Relaxed structures: F-43m AlP(110) on R-3 Y6WO12(10-11)

4 cells of AlP(110) on 2 of Y6WO12(10-11), with [1-12] along [1-10-1]; the film is strained by +0.7% and −4.2% in the plane and +1.2% along its normal. The learned potential PET-MAD placed the film on the substrate, for up to three pairs of terminations. DFT then relaxed up to 6 Å on each side of the interface, with the rest of the substrate held and the rest of the film rigid, and the same atoms of each slab alone.

The interface (40 Al, 72 O, 40 P, 6 W and 36 Y atoms), relaxed in r2SCAN+rVV10:
194
Lattice="6.4185 0 0 -1.9337 12.6905 0 0 0 51.2" pbc="T T F"
O 4.346 0.908 6.895
O 3.379 7.253 6.895
O 0.567 2.704 7.011
O -0.4 9.049 7.011
Y 2.611 1.9 7.281
Y 1.644 8.245 7.281
O 3.005 4.144 7.759
O 2.038 10.489 7.759
Y 0.796 4.567 7.928
Y -0.17 10.912 7.928
O 1.367 0.31 8.206
O 0.4 6.656 8.206
Y 5.761 1.414 8.352
Y 4.794 7.759 8.352
O 5.439 3.817 9.122
O 4.472 10.162 9.122
O 3.285 2.219 9.443
O 2.318 8.564 9.443
W 3.622 4.142 9.548
W 2.655 10.488 9.548
O 3.789 6.002 9.725
O 2.822 12.347 9.725
O 1.663 4.468 9.995
O 0.696 10.813 9.995
Y 2.201 0.444 10.428
Y 1.234 6.79 10.428
O 0.281 1.538 10.52
O -0.686 7.883 10.52
O 4.097 3.985 11.406
O 3.13 10.331 11.406
Y 0.053 3.515 11.458
Y -0.914 9.86 11.458
Y 5.477 0.178 11.936
Y 4.51 6.523 11.936
O 0.095 5.676 12.057
O -0.872 12.021 12.057
O 3.373 0.828 12.203
O 2.406 7.173 12.203
O 5.596 2.142 13.054
O 4.63 8.487 13.054
O 1.489 3.639 13.2
O 0.522 9.984 13.2
Y 3.493 2.792 13.321
Y 2.526 9.137 13.321
Y 1.546 5.776 13.792
Y 0.579 12.121 13.792
O 3.923 5.354 13.904
O 2.956 11.7 13.904
O 2.241 1.416 14.647
O 1.274 7.761 14.647
Y 0.317 2.59 14.856
Y -0.649 8.935 14.856
O -0.076 4.934 15.291
O -1.043 11.28 15.291
O 4.267 3.307 15.551
O 3.3 9.653 15.551
W 4.485 5.22 15.751
W 3.518 11.565 15.751
O 5.669 0.787 15.95
O 4.702 7.132 15.95
O 2.627 5.505 16.21
O 1.66 11.851 16.21
Y 3.2 1.505 16.645
Y 2.234 7.85 16.645
O 1.277 2.679 16.854
O 0.31 9.024 16.854
O 5.047 5.086 17.597
O 4.08 11.431 17.597
Y 1.006 4.664 17.709
Y 0.039 11.01 17.709
Y 0.025 1.303 18.18
Y -0.942 7.648 18.18
O 2.029 0.456 18.302
O 1.062 6.801 18.302
O 4.34 1.953 18.447
O 3.373 8.298 18.447
O 0.145 3.267 19.299
O -0.822 9.612 19.299
O 1.488 11.073 19.422
O 2.459 4.757 19.463
Y 4.457 3.885 19.562
Y 3.517 10.318 19.558
Y 2.492 6.915 20.013
O 5.828 0.091 20.07
Y 3.499 0.523 20.057
O 4.85 6.489 20.141
O 2.289 8.893 20.946
O 3.251 2.536 20.951
Y 1.346 3.637 21.098
Y 0.29 10.095 21.075
O -0.12 12.33 21.42
O 0.832 6.034 21.524
O 4.305 10.72 21.786
O 5.067 4.487 21.887
W 6.409 0.009 22.004
W 5.345 6.324 21.994
O 0.093 1.968 22.118
O -0.887 8.325 22.155
O 4.559 0.104 22.345
O 3.481 6.741 22.49
Y 3.259 9.093 22.811
Y 4.25 2.489 22.972
O 1.321 10.038 23.112
O 2.136 3.882 23.238
Y 1.762 5.894 23.71
O -0.437 6.347 23.736
O -1.402 12.657 23.727
O 2.749 1.35 23.77
Y 0.916 11.988 24.069
Y -0.044 8.707 24.234
Y 1.01 2.299 24.39
O 5.334 2.048 24.952
O 1.683 7.697 25.031
O -0.425 10.627 25.122
P 2.877 11.427 26.26
Al 4.875 1.139 26.393
P 0.709 4.883 26.379
P 4.999 8.034 26.484
Al -1.419 10.45 26.544
Al 0.905 7.251 26.621
P 2.62 1.703 26.664
Al 2.621 3.916 27.152
Al 1.917 10.651 28.312
P 5.91 1.816 28.456
Al -0.288 4.145 28.457
Al 4.029 7.41 28.486
P 1.869 8.248 28.489
P -0.321 11.303 28.48
Al 1.64 0.952 28.611
P 3.991 5.04 28.588
P 0.717 5.016 30.425
Al 0.816 7.393 30.432
P 2.912 11.336 30.399
Al 4.938 1.004 30.451
P 2.764 1.824 30.487
Al 2.88 4.174 30.503
P 5.049 8.172 30.468
Al -1.316 10.533 30.457
Al 1.752 1.022 32.414
P 6 1.834 32.413
Al -0.336 4.195 32.414
P 3.912 5.007 32.413
Al 3.995 7.367 32.414
P 1.824 8.179 32.413
Al 1.907 10.54 32.414
P -0.265 11.352 32.413
Al 4.961 1.022 34.369
P 2.79 1.834 34.369
Al 2.873 4.195 34.369
P 0.702 5.007 34.369
Al 0.785 7.367 34.369
P 5.033 8.179 34.369
Al -1.303 10.54 34.369
P 2.945 11.352 34.369
Al 1.752 1.022 36.325
P 6 1.834 36.325
Al -0.336 4.195 36.325
P 3.912 5.007 36.325
Al 3.995 7.367 36.325
P 1.824 8.179 36.325
Al 1.907 10.54 36.325
P -0.265 11.352 36.325
Al 4.961 1.022 38.281
P 2.79 1.834 38.28
Al 2.873 4.195 38.281
P 0.702 5.007 38.28
Al 0.785 7.367 38.281
P 5.033 8.179 38.28
Al -1.303 10.54 38.281
P 2.945 11.352 38.28
Al 1.742 1.006 40.208
Al -0.346 4.178 40.208
Al 3.984 7.351 40.208
Al 1.896 10.524 40.208
P 5.982 1.815 40.253
P 3.894 4.987 40.253
P 1.806 8.16 40.253
P -0.282 11.333 40.253
P 2.788 1.834 42.162
P 0.7 5.006 42.162
P 5.031 8.179 42.162
P 2.943 11.351 42.162
Al 4.962 1.028 42.27
Al 2.874 4.2 42.27
Al 0.786 7.373 42.27
Al -1.302 10.546 42.27
Al 1.419 0.78 43.709
Al 5.75 3.953 43.709
Al 3.661 7.125 43.709
Al 1.573 10.298 43.709
P 5.867 1.741 44.334
P 3.78 4.913 44.334
P 1.691 8.086 44.334
P -0.397 11.258 44.334

The strained slab of F-43m AlP(110) alone (40 Al and 40 P atoms), relaxed in r2SCAN+rVV10:
80
Lattice="6.4185 0 0 -1.9337 12.6905 0 0 0 32" pbc="T T F"
P 2.659 1.794 6.995
P 0.571 4.966 6.995
P 4.903 8.139 6.995
P 2.814 11.312 6.995
Al 4.642 0.838 7.615
Al 2.554 4.011 7.614
Al 0.467 7.183 7.615
Al 4.797 10.356 7.615
Al 1.759 1.085 9.062
Al -0.329 4.258 9.062
Al 4.002 7.43 9.062
Al 1.914 10.603 9.062
P 5.999 1.892 9.175
P 3.911 5.065 9.174
P 1.823 8.237 9.175
P -0.265 11.41 9.174
Al 4.954 1.06 11.132
P 2.77 1.867 11.086
Al 2.866 4.232 11.132
P 0.682 5.039 11.086
Al 0.778 7.405 11.132
P 5.012 8.212 11.086
Al -1.31 10.577 11.132
P 2.924 11.385 11.086
Al 1.752 1.073 13.068
P 6 1.885 13.067
Al -0.336 4.245 13.068
P 3.912 5.058 13.067
Al 3.995 7.418 13.068
P 1.824 8.23 13.067
Al 1.907 10.591 13.068
P -0.265 11.403 13.067
Al 4.962 1.073 15.024
P 2.79 1.885 15.023
Al 2.873 4.245 15.024
P 0.702 5.058 15.023
Al 0.785 7.418 15.024
P 5.033 8.23 15.023
Al -1.303 10.591 15.024
P 2.945 11.403 15.023
Al 1.752 1.073 16.979
P 6 1.885 16.979
Al -0.336 4.245 16.979
P 3.912 5.058 16.979
Al 3.995 7.418 16.979
P 1.824 8.23 16.979
Al 1.907 10.591 16.979
P -0.265 11.403 16.979
Al 4.962 1.073 18.935
P 2.79 1.885 18.934
Al 2.873 4.245 18.935
P 0.702 5.058 18.934
Al 0.785 7.418 18.935
P 5.033 8.23 18.934
Al -1.303 10.591 18.935
P 2.945 11.403 18.934
Al 1.742 1.057 20.862
P 5.982 1.865 20.907
Al -0.346 4.229 20.862
P 3.894 5.038 20.907
Al 3.984 7.402 20.862
P 1.806 8.211 20.907
Al 1.896 10.575 20.862
P -0.282 11.383 20.907
P 2.788 1.884 22.816
P 0.701 5.057 22.816
P 5.031 8.23 22.816
P 2.943 11.402 22.816
Al 4.962 1.078 22.924
Al 2.874 4.251 22.924
Al 0.786 7.424 22.924
Al -1.302 10.596 22.924
Al 1.419 0.831 24.363
Al 5.75 4.004 24.363
Al 3.661 7.176 24.363
Al 1.573 10.349 24.363
P 5.867 1.791 24.988
P 3.78 4.964 24.988
P 1.691 8.137 24.988
P -0.397 11.309 24.988

The interface (40 Al, 72 O, 40 P, 6 W and 36 Y atoms), relaxed in r2SCAN+rVV10:
194
Lattice="6.4185 0 0 -1.9337 12.6905 0 0 0 51.2" pbc="T T F"
O 5.461 5.698 6.6
O 4.495 12.043 6.6
O 3.87 2.606 6.877
O 2.904 8.952 6.877
Y 4.643 0.213 6.978
Y 3.676 6.558 6.978
O 2.247 1.038 8.011
O 2.632 4.826 8
O 1.28 7.383 8.011
O 1.666 11.171 8
W 2.546 2.84 8.074
W 1.58 9.185 8.074
O 0.691 3.163 8.21
O -0.276 9.508 8.21
Y 0.167 5.489 8.422
Y -0.8 11.834 8.422
O 5.541 0.441 8.862
O 4.575 6.786 8.862
O 3.304 2.874 9.746
O 2.337 9.22 9.746
Y 5.649 2.377 9.848
Y 4.682 8.722 9.848
Y 3.497 5.376 10.249
Y 2.53 11.722 10.249
O 5.543 4.525 10.3
O 4.576 10.87 10.3
O 1.397 6.01 10.516
O 0.43 12.355 10.516
O 4.669 0.988 11.392
O 3.702 7.333 11.392
O 0.583 2.51 11.544
O -0.384 8.855 11.544
Y 2.553 1.578 11.659
Y 1.586 7.923 11.659
Y 0.579 4.65 12.122
Y -0.388 10.995 12.122
O 2.956 4.229 12.234
O 1.989 10.574 12.234
O 1.274 0.291 12.977
O 0.307 6.636 12.977
Y 5.769 1.464 13.186
Y 4.802 7.81 13.186
O 5.376 3.809 13.621
O 4.409 10.154 13.621
O 3.3 2.182 13.881
O 2.334 8.527 13.881
W 3.518 4.095 14.081
W 2.551 10.44 14.081
O 3.735 6.007 14.28
O 2.769 12.352 14.28
O 1.66 4.38 14.54
O 0.693 10.726 14.54
Y 2.234 0.38 14.975
Y 1.267 6.725 14.975
O 0.31 1.553 15.184
O -0.657 7.899 15.184
O 4.08 3.96 15.927
O 3.113 10.306 15.927
Y 0.039 3.539 16.039
Y -0.928 9.884 16.039
Y 5.477 0.178 16.51
Y 4.51 6.523 16.51
O 0.095 5.676 16.632
O -0.872 12.021 16.632
O 3.373 0.828 16.777
O 2.406 7.173 16.777
O 5.596 2.142 17.628
O 4.63 8.487 17.628
O 1.489 3.639 17.774
O 0.522 9.984 17.774
Y 3.493 2.792 17.895
Y 2.526 9.137 17.895
Y 1.546 5.776 18.366
Y 0.579 12.121 18.366
O 3.923 5.354 18.478
O 2.956 11.7 18.478
O 2.241 1.416 19.222
O 1.274 7.761 19.222
Y 0.294 2.641 19.407
Y -0.644 8.856 19.457
O -0.086 4.968 19.77
O -1.066 11.262 19.851
O 4.283 3.25 20.041
O 3.244 9.681 20.144
W 4.515 5.245 20.329
W 3.497 11.584 20.294
O 5.691 0.766 20.56
O 4.709 7.111 20.569
O 1.638 11.939 20.729
O 2.631 5.529 20.762
Y 3.187 1.645 21.221
Y 2.283 7.831 21.228
O 1.268 2.708 21.38
O 0.268 9.052 21.526
O 5.064 4.799 22.043
Y 0.001 11.136 22.011
O 4.075 11.369 22.195
Y 1.079 4.662 22.351
Y -0.026 1.45 22.737
O 1.889 0.475 22.822
O 1.173 6.845 22.923
O 3.471 8.38 23.04
Y -0.747 7.866 23.22
O 4.237 1.848 23.253
O 1.316 11.007 23.732
O 0.21 3.249 23.782
O 2.652 4.699 23.842
Y 3.326 10.353 24.055
Y 4.683 4.042 24.17
O 4.941 6.236 24.356
Y 2.832 6.718 24.434
Y 3.217 0.315 24.52
O -1.205 9.395 24.892
O 3.256 12.293 25.202
Al -0.498 9.719 26.448
P 1.654 8.721 26.549
P 5.581 2.501 26.711
P -0.37 12.077 26.739
Al 5.785 0.114 26.758
P 3.443 5.522 26.985
Al 3.633 3.31 27.523
Al 1.513 6.617 27.48
P 4.806 8.838 28.568
Al 2.589 9.561 28.636
P 2.693 11.924 28.7
Al 0.12 3.17 28.762
Al 4.522 6.519 28.811
Al 0.478 12.617 28.807
P 2.259 2.285 28.982
P 0.189 5.532 28.959
P 1.506 8.773 30.663
Al -0.718 9.518 30.683
Al 3.622 12.679 30.73
P 5.578 2.37 30.765
Al 3.424 3.236 30.81
P 3.519 5.604 30.762
Al 1.355 6.424 30.819
P -0.612 11.871 30.765
Al 2.326 0.023 32.713
P 2.409 2.383 32.713
Al 0.238 3.195 32.713
P 0.321 5.556 32.713
Al 4.568 6.368 32.713
P 4.651 8.728 32.713
Al 2.48 9.541 32.713
P 2.563 11.901 32.713
Al 5.535 0.023 34.669
P 5.618 2.383 34.669
Al 3.447 3.195 34.669
P 3.53 5.556 34.669
Al 1.359 6.368 34.669
P 1.442 8.728 34.669
Al -0.729 9.541 34.669
P -0.646 11.901 34.669
Al 2.326 0.023 36.625
P 2.409 2.383 36.624
Al 0.238 3.195 36.625
P 0.321 5.556 36.624
Al 4.568 6.368 36.625
P 4.651 8.728 36.624
Al 2.48 9.541 36.625
P 2.563 11.901 36.624
Al 5.535 0.023 38.58
P 5.618 2.383 38.58
Al 3.447 3.195 38.58
P 3.53 5.556 38.58
Al 1.359 6.368 38.58
P 1.442 8.728 38.58
Al -0.729 9.541 38.58
P -0.646 11.901 38.58
Al 2.336 0.039 40.507
Al 0.248 3.211 40.507
Al 4.579 6.384 40.507
Al 2.491 9.557 40.507
P 2.426 2.403 40.553
P 0.338 5.575 40.553
P 4.669 8.748 40.553
P 2.581 11.92 40.553
P 5.62 2.384 42.461
P 3.532 5.556 42.461
P 1.444 8.729 42.461
P -0.644 11.902 42.461
Al 5.534 0.017 42.57
Al 3.446 3.19 42.57
Al 1.358 6.362 42.57
Al -0.73 9.535 42.57
Al 2.659 0.264 44.009
Al 0.571 3.437 44.009
Al 4.901 6.61 44.009
Al 2.813 9.782 44.009
P 2.541 2.477 44.634
P 0.453 5.649 44.634
P 4.783 8.822 44.634
P 2.695 11.995 44.634

The interface (40 Al, 72 O, 40 P, 6 W and 36 Y atoms), relaxed in r2SCAN+rVV10:
194
Lattice="6.4185 0 0 -1.9337 12.6905 0 0 0 51.2" pbc="T T F"
O 3.315 2.957 6.838
O 2.348 9.302 6.838
Y 5.414 2.535 6.963
Y 4.447 8.88 6.963
O 5.459 4.581 7.415
O 4.492 10.927 7.415
Y 3.364 5.119 7.463
O 1.437 6.046 7.549
Y 2.397 11.464 7.463
O 0.47 12.392 7.549
O 4.743 0.945 8.29
O 3.776 7.29 8.29
Y 2.533 1.624 8.544
O 0.517 2.553 8.538
Y 1.567 7.969 8.544
O -0.449 8.898 8.538
Y 0.474 4.734 9.069
Y -0.493 11.079 9.069
O 2.845 4.269 9.358
O 1.878 10.614 9.358
O 1.267 0.323 10.027
O 0.3 6.669 10.027
Y 5.773 1.453 10.231
Y 4.806 7.798 10.231
O 5.351 3.812 10.656
O 4.385 10.157 10.656
O 3.323 2.181 10.898
O 2.356 8.526 10.898
W 3.497 4.072 11.169
W 2.53 10.417 11.169
O 3.741 6.007 11.336
O 2.774 12.352 11.336
O 1.683 4.374 11.691
O 0.716 10.72 11.691
Y 2.234 0.38 12.031
Y 1.267 6.725 12.031
O 0.31 1.553 12.24
O -0.657 7.899 12.24
O 4.08 3.96 12.983
O 3.113 10.306 12.983
Y 0.039 3.539 13.095
Y -0.928 9.884 13.095
Y 5.477 0.178 13.566
Y 4.51 6.523 13.566
O 0.095 5.676 13.687
O -0.872 12.021 13.687
O 3.373 0.828 13.833
O 2.406 7.173 13.833
O 5.596 2.142 14.684
O 4.63 8.487 14.684
O 1.489 3.639 14.83
O 0.522 9.984 14.83
Y 3.493 2.792 14.951
Y 2.526 9.137 14.951
Y 1.546 5.776 15.422
Y 0.579 12.121 15.422
O 3.923 5.354 15.534
O 2.956 11.7 15.534
O 2.241 1.416 16.277
O 1.274 7.761 16.277
Y 0.317 2.59 16.487
Y -0.649 8.935 16.487
O -0.076 4.934 16.921
O -1.043 11.28 16.921
O 4.267 3.307 17.181
O 3.3 9.653 17.181
W 4.485 5.22 17.381
W 3.518 11.565 17.381
O 5.669 0.787 17.581
O 4.702 7.132 17.581
O 2.627 5.505 17.841
O 1.66 11.851 17.841
Y 3.2 1.505 18.275
Y 2.234 7.85 18.275
O 1.277 2.679 18.485
O 0.31 9.024 18.485
O 5.047 5.086 19.228
O 4.08 11.431 19.228
Y 1.006 4.664 19.34
Y 0.039 11.01 19.34
Y 0.029 1.315 19.8
Y -0.952 7.706 19.826
O 2.037 0.465 19.877
O 1.019 6.803 19.911
O 4.348 2.033 20.062
O 3.361 8.281 20.078
O 0.161 3.302 21.049
O -0.776 9.587 20.97
O 2.419 4.803 21.118
O 1.46 11.094 21.104
Y 4.445 3.971 21.197
Y 3.517 10.312 21.203
O 3.889 12.641 21.515
Y 3.519 0.555 21.611
Y 2.399 6.966 21.606
O 4.691 6.38 21.932
O 3.217 2.622 22.543
O 2.295 8.902 22.576
Y 1.304 3.756 22.878
Y 0.322 10.156 22.889
O -0.093 12.505 22.992
O 0.818 6.088 23.116
O 4.38 10.776 23.306
W 0.071 0.157 23.361
O 4.599 0.396 23.64
W -0.919 6.408 23.648
O -0.848 8.229 23.578
O 5.262 4.471 23.663
O 0.228 1.937 23.763
Y 4.35 2.454 24.352
Y 3.408 9.154 24.433
O 3.839 6.699 24.781
O 1.408 9.895 24.926
O 2.347 3.405 25.003
P 0.55 6.883 26.14
Al -1.68 12.431 26.219
Al 2.861 6.27 26.256
Al 0.598 9.319 26.356
P 4.481 0.598 26.514
P 2.812 3.916 26.472
P 4.865 10.13 26.57
Al 4.583 2.644 27.4
P 1.377 0.605 28.267
Al -0.397 6.318 28.257
P 3.786 7.008 28.326
Al 1.612 2.932 28.414
P 1.64 10.102 28.387
Al 3.846 9.38 28.477
Al 1.615 12.46 28.459
P -0.459 3.954 28.601
P 2.667 3.821 30.347
Al 2.761 6.199 30.319
P 0.567 6.995 30.332
Al -1.473 12.549 30.332
P 4.681 0.637 30.367
Al 0.645 9.354 30.369
P -1.526 10.186 30.416
Al 4.826 2.991 30.458
P 1.53 0.652 32.331
Al 1.613 3.013 32.332
P -0.558 3.825 32.331
Al -0.475 6.185 32.332
P 3.772 6.997 32.331
Al 3.855 9.358 32.332
P 1.684 10.17 32.331
Al 1.767 12.53 32.332
P 4.739 0.652 34.287
Al 4.822 3.013 34.288
P 2.651 3.825 34.287
Al 2.734 6.185 34.288
P 0.563 6.997 34.287
Al 0.646 9.358 34.288
P -1.525 10.17 34.287
Al -1.442 12.53 34.288
P 1.53 0.652 36.243
Al 1.613 3.013 36.243
P -0.558 3.825 36.243
Al -0.475 6.185 36.243
P 3.772 6.997 36.243
Al 3.855 9.358 36.243
P 1.684 10.17 36.243
Al 1.767 12.53 36.243
P 4.739 0.652 38.198
Al 4.822 3.013 38.199
P 2.651 3.825 38.198
Al 2.734 6.185 38.199
P 0.563 6.997 38.198
Al 0.646 9.358 38.199
P -1.525 10.17 38.198
Al -1.442 12.53 38.199
Al 1.602 2.997 40.126
Al -0.486 6.169 40.126
Al 3.845 9.342 40.126
Al 1.757 12.514 40.126
P 1.512 0.633 40.171
P -0.576 3.805 40.171
P 3.755 6.978 40.171
P 1.667 10.151 40.171
P 4.737 0.652 42.08
P 2.649 3.824 42.08
P 0.561 6.997 42.08
P -1.527 10.17 42.08
Al 4.823 3.018 42.188
Al 2.735 6.191 42.188
Al 0.647 9.364 42.188
Al -1.441 12.536 42.188
Al 1.28 2.771 43.627
Al -0.808 5.943 43.627
Al 3.522 9.116 43.627
Al 1.434 12.289 43.627
P 1.398 0.559 44.252
P 5.728 3.731 44.252
P 3.64 6.904 44.252
P 1.552 10.076 44.252
